Relaxed point defects in BaSrTiO4 (Pnma)

Each is one defect in a periodic cell, named by the atoms that it adds and removes. Nearby atoms may have rearranged, and its site needn't be the most stable one. Unless it was free, the lattice is the bulk crystal's, which may come from another functional.

La in place of one Sr atom (Ba16LaO64Sr15Ti16, charge +1), loosely relaxed in r2SCAN:
112
Lattice="7.89 -7.8772 0 7.89 7.8772 0 0 0 13.0061" pbc="T T T"
O 4.846 0.983 0.979
O 4.845 -2.96 1.217
O 12.74 -2.961 1.219
O 12.73 0.988 1.222
Ba 6.879 -4.926 1.314
O 9.004 -2.955 1.309
Ba 6.886 -0.994 1.306
Ba 14.763 -0.98 1.31
O 1.103 0.982 1.31
O 9.009 0.978 1.32
Ba 6.89 2.949 1.305
O 8.999 4.92 1.309
Sr 3.023 -0.965 1.406
Sr 10.905 -0.988 1.408
Sr 3.022 2.928 1.403
Sr 10.896 2.952 1.409
O 6.922 -6.894 3.209
O 4.94 -4.922 3.234
Ti 4.934 -2.959 3.232
O 6.922 -2.954 3.201
Ti 8.881 -2.959 3.238
Ti 12.823 -2.951 3.233
O 4.939 -0.966 3.194
O 12.83 -0.989 3.234
Ti 0.985 0.983 3.244
O 6.907 0.983 3.181
O 4.939 2.931 3.197
O 6.922 4.918 3.2
Ti 8.882 4.924 3.238
O 8.885 -4.926 3.272
O 2.977 -2.957 3.299
O 10.867 -2.958 3.299
O 0.993 -0.987 3.274
O 8.887 -0.987 3.278
O 2.997 0.984 3.265
Ti 4.952 0.982 3.318
Ti 8.892 0.983 3.257
O 10.866 0.983 3.307
Ti 12.825 0.983 3.253
O 8.886 2.951 3.278
Sr 6.962 -4.916 5.086
Sr 6.976 -1.023 5.091
Sr 6.98 2.99 5.091
Sr 6.955 6.879 5.086
Ba 10.797 -4.913 5.19
O 5.057 -2.93 5.181
Ba 2.92 -1.001 5.191
Ba 10.826 -0.987 5.194
O 5.056 0.986 5.174
O 12.953 0.984 5.194
Ba 10.825 2.953 5.196
O 5.054 4.892 5.182
O 8.8 -6.898 5.279
O 8.79 -2.95 5.294
O 8.769 0.982 5.285
O 8.791 4.918 5.294
O 6.994 -4.921 7.729
O 6.996 -0.993 7.72
O 6.989 2.955 7.72
O 6.997 6.884 7.729
O 10.722 -4.93 7.817
Ba 4.953 -2.966 7.804
O 2.827 -0.986 7.819
O 10.708 -0.999 7.832
Ba 4.954 0.976 7.791
Ba 12.84 0.983 7.812
O 10.712 2.961 7.831
Ba 4.956 4.936 7.804
Sr 8.815 -6.89 7.891
Sr 8.827 -2.955 7.901
Sr 8.839 0.988 7.902
Sr 8.825 4.915 7.902
Ti 10.834 -4.915 9.727
O 6.89 -2.952 9.745
Ti 2.943 -0.995 9.725
O 4.909 -0.97 9.688
Ti 6.908 -0.992 9.719
O 12.802 -0.986 9.705
O 6.88 0.979 9.711
O 14.785 0.979 9.725
O 4.911 2.931 9.688
O 12.803 2.946 9.706
Ti 6.911 2.956 9.719
O 6.888 4.91 9.745
Ti 6.895 -4.928 9.754
O 8.867 -4.928 9.818
O 10.846 -2.971 9.799
O 2.955 -2.945 9.8
O 8.848 -0.99 9.821
Ti 10.85 -0.979 9.775
Ti 14.783 -0.984 9.754
O 2.966 0.98 9.78
O 10.839 0.981 9.781
Ti 10.852 2.95 9.773
O 8.85 2.952 9.823
O 8.867 6.889 9.817
Sr 12.778 -2.958 11.605
Sr 4.887 -2.949 11.602
La 4.857 0.979 11.587
Sr 12.774 0.98 11.616
O 6.781 -4.93 11.689
Ba 8.899 -2.957 11.698
O 14.673 -0.989 11.689
O 6.712 -0.921 11.688
Ba 1 0.979 11.694
Ba 8.9 0.982 11.697
O 6.71 2.881 11.688
Ba 8.899 4.921 11.697
O 10.931 -0.993 11.787
O 3.109 -0.926 11.811
O 3.11 2.886 11.807
O 10.934 2.954 11.787

La in place of one Sr atom (Ba16LaO64Sr15Ti16, charge -1), loosely relaxed in r2SCAN:
112
Lattice="7.89 -7.8772 0 7.89 7.8772 0 0 0 13.0061" pbc="T T T"
O 4.837 0.987 0.976
O 4.844 -2.96 1.206
O 12.734 -2.952 1.206
O 12.728 0.985 1.21
Ba 6.879 -4.931 1.319
O 8.994 -2.95 1.293
Ba 6.877 -0.976 1.324
Ba 14.766 -0.979 1.321
O 1.1 0.983 1.298
O 9.002 0.983 1.299
Ba 6.883 2.947 1.323
O 8.995 4.921 1.293
Sr 3.028 -0.967 1.415
Sr 10.906 -0.982 1.416
Sr 3.022 2.937 1.415
Sr 10.903 2.951 1.416
O 6.918 -6.893 3.207
O 4.939 -4.92 3.23
Ti 4.94 -2.957 3.233
O 6.918 -2.954 3.2
Ti 8.889 -2.956 3.234
O 4.936 -0.965 3.194
O 12.829 -0.988 3.23
Ti 0.991 0.985 3.241
O 6.904 0.985 3.182
Ti 8.896 0.985 3.247
O 4.935 2.934 3.194
Ti 4.94 4.927 3.233
O 6.918 4.923 3.2
Ti 8.889 4.924 3.234
O 8.88 -4.924 3.269
O 2.972 -2.955 3.29
O 10.862 -2.954 3.29
O 0.991 -0.985 3.269
O 8.885 -0.986 3.272
O 2.992 0.985 3.26
Ti 4.957 0.984 3.315
O 10.861 0.984 3.3
Ti 12.831 0.984 3.251
O 8.886 2.954 3.272
Sr 6.962 -4.921 5.075
Sr 6.98 -1.017 5.072
Sr 6.983 2.986 5.072
Sr 6.961 6.89 5.074
Ba 10.805 -4.904 5.166
O 5.054 -2.929 5.191
Ba 2.918 -1.003 5.166
Ba 10.828 -0.988 5.174
O 5.049 0.986 5.183
O 12.944 0.985 5.201
Ba 10.827 2.957 5.175
O 5.055 4.897 5.192
O 8.804 -6.893 5.288
O 8.784 -2.952 5.299
O 8.773 0.984 5.287
O 8.785 4.922 5.298
O 6.996 -4.915 7.709
O 6.999 -0.99 7.7
O 6.995 2.958 7.701
O 6.999 6.884 7.708
O 10.73 -4.93 7.802
Ba 4.952 -2.961 7.807
O 2.837 -0.978 7.801
O 10.716 -0.999 7.81
Ba 4.961 0.98 7.798
Ba 12.836 0.983 7.813
O 10.719 2.968 7.811
Ba 4.952 4.936 7.809
Sr 8.803 -6.891 7.894
Sr 8.825 -2.955 7.903
Sr 8.842 0.986 7.901
Sr 8.824 4.922 7.903
Ti 10.828 -4.915 9.723
O 6.892 -2.946 9.74
Ti 2.938 -0.993 9.721
O 4.914 -0.966 9.692
Ti 6.901 -0.988 9.716
O 12.807 -0.984 9.708
O 6.888 0.985 9.709
O 14.785 0.984 9.72
O 4.914 2.934 9.692
Ti 6.902 2.958 9.717
O 12.807 2.954 9.708
O 6.891 4.915 9.74
Ti 6.887 -4.927 9.752
O 8.872 -4.924 9.809
O 10.849 -2.967 9.798
O 2.959 -2.941 9.798
O 8.854 -0.989 9.812
Ti 10.842 -0.981 9.765
Ti 14.776 -0.982 9.75
O 2.968 0.984 9.783
O 10.842 0.985 9.779
Ti 10.842 2.95 9.767
O 8.854 2.958 9.811
O 8.872 6.893 9.81
Sr 12.773 -2.958 11.596
Sr 4.883 -2.946 11.597
La 4.865 0.98 11.585
Sr 12.774 0.984 11.605
Ba 8.875 -6.888 11.686
O 6.786 -4.92 11.701
Ba 8.9 -2.965 11.687
O 14.678 -0.987 11.7
O 6.726 -0.922 11.698
Ba 8.898 0.989 11.688
O 6.721 2.89 11.698
Ba 8.898 4.924 11.687
O 10.935 -0.987 11.797
O 3.111 -0.912 11.821
O 3.118 2.88 11.822
O 10.939 2.957 11.798

La in place of one Sr atom (Ba16LaO64Sr15Ti16, atomic moments summing to 0.9 μB), loosely relaxed in r2SCAN:
112
Lattice="7.89 -7.8772 0 7.89 7.8772 0 0 0 13.0061" pbc="T T T"
O 4.849 0.981 0.993
O 4.842 -2.963 1.215
O 12.732 -2.955 1.214
O 12.731 0.977 1.219
Ba 6.876 -4.929 1.312
O 9 -2.962 1.301
Ba 6.887 -0.996 1.314
Ba 14.769 -0.993 1.312
O 1.096 0.979 1.307
O 9.002 0.98 1.309
Ba 6.889 2.954 1.314
O 9.001 4.918 1.302
Sr 3.025 -0.969 1.403
Sr 10.899 -0.988 1.406
Sr 3.023 2.928 1.405
Sr 10.901 2.946 1.406
O 6.918 -6.898 3.208
O 4.937 -4.925 3.232
Ti 4.939 -2.963 3.235
O 6.92 -2.96 3.205
Ti 8.887 -2.961 3.237
O 4.936 -0.97 3.197
O 12.828 -0.992 3.233
Ti 0.988 0.979 3.244
O 6.905 0.979 3.181
Ti 8.893 0.979 3.25
O 4.938 2.929 3.196
Ti 4.939 4.922 3.235
O 6.919 4.918 3.205
Ti 8.887 4.919 3.238
O 8.88 -4.929 3.275
O 2.974 -2.959 3.295
O 10.864 -2.96 3.295
O 0.991 -0.989 3.272
O 8.886 -0.991 3.276
O 2.992 0.979 3.263
Ti 4.952 0.979 3.317
O 10.861 0.979 3.306
Ti 12.828 0.98 3.253
O 8.887 2.949 3.278
Sr 6.952 -4.927 5.091
Sr 6.981 -1.019 5.089
Sr 6.977 2.977 5.089
Sr 6.96 6.884 5.09
Ba 10.813 -4.918 5.18
O 5.052 -2.929 5.187
Ba 2.916 -1 5.179
Ba 10.823 -0.997 5.189
O 5.052 0.977 5.183
O 12.943 0.976 5.197
Ba 10.83 2.95 5.193
O 5.054 4.892 5.187
O 8.801 -6.896 5.284
O 8.786 -2.964 5.292
O 8.774 0.979 5.284
O 8.789 4.917 5.292
O 7.006 -4.923 7.72
O 6.994 -0.993 7.711
O 6.999 2.949 7.712
O 6.998 6.878 7.72
O 10.723 -4.935 7.805
Ba 4.958 -2.979 7.816
O 2.837 -0.989 7.805
O 10.718 -1.006 7.82
Ba 4.955 0.982 7.808
Ba 12.839 0.984 7.823
O 10.713 2.961 7.819
Ba 4.954 4.921 7.819
Sr 8.809 -6.902 7.901
Sr 8.823 -2.953 7.908
Sr 8.837 0.976 7.909
Sr 8.821 4.916 7.911
Ti 10.828 -4.92 9.723
O 6.894 -2.95 9.743
Ti 2.94 -0.999 9.722
O 4.914 -0.974 9.691
Ti 6.904 -0.995 9.722
O 12.808 -0.99 9.708
O 6.883 0.981 9.715
O 14.788 0.979 9.724
O 4.915 2.931 9.694
O 12.807 2.949 9.709
Ti 6.9 2.953 9.72
O 6.892 4.91 9.745
Ti 6.886 -4.932 9.756
O 8.873 -4.929 9.813
O 10.845 -2.974 9.799
O 2.958 -2.946 9.799
O 8.854 -0.992 9.816
Ti 10.846 -0.984 9.77
Ti 14.778 -0.987 9.757
O 2.969 0.978 9.781
O 10.842 0.979 9.779
O 8.853 2.949 9.816
Ti 10.844 2.943 9.769
O 8.872 6.885 9.813
Sr 4.887 -2.956 11.595
Sr 12.775 -2.963 11.593
La 4.848 0.979 11.578
Sr 12.77 0.982 11.601
O 6.789 -4.928 11.699
Ba 8.894 -2.956 11.688
O 14.675 -0.99 11.7
O 6.715 -0.919 11.698
Ba 0.999 0.974 11.682
Ba 8.903 0.977 11.686
O 6.717 2.88 11.699
Ba 8.896 4.919 11.686
O 10.939 -0.994 11.795
O 3.116 -0.929 11.816
O 3.113 2.886 11.814
O 10.937 2.955 11.795
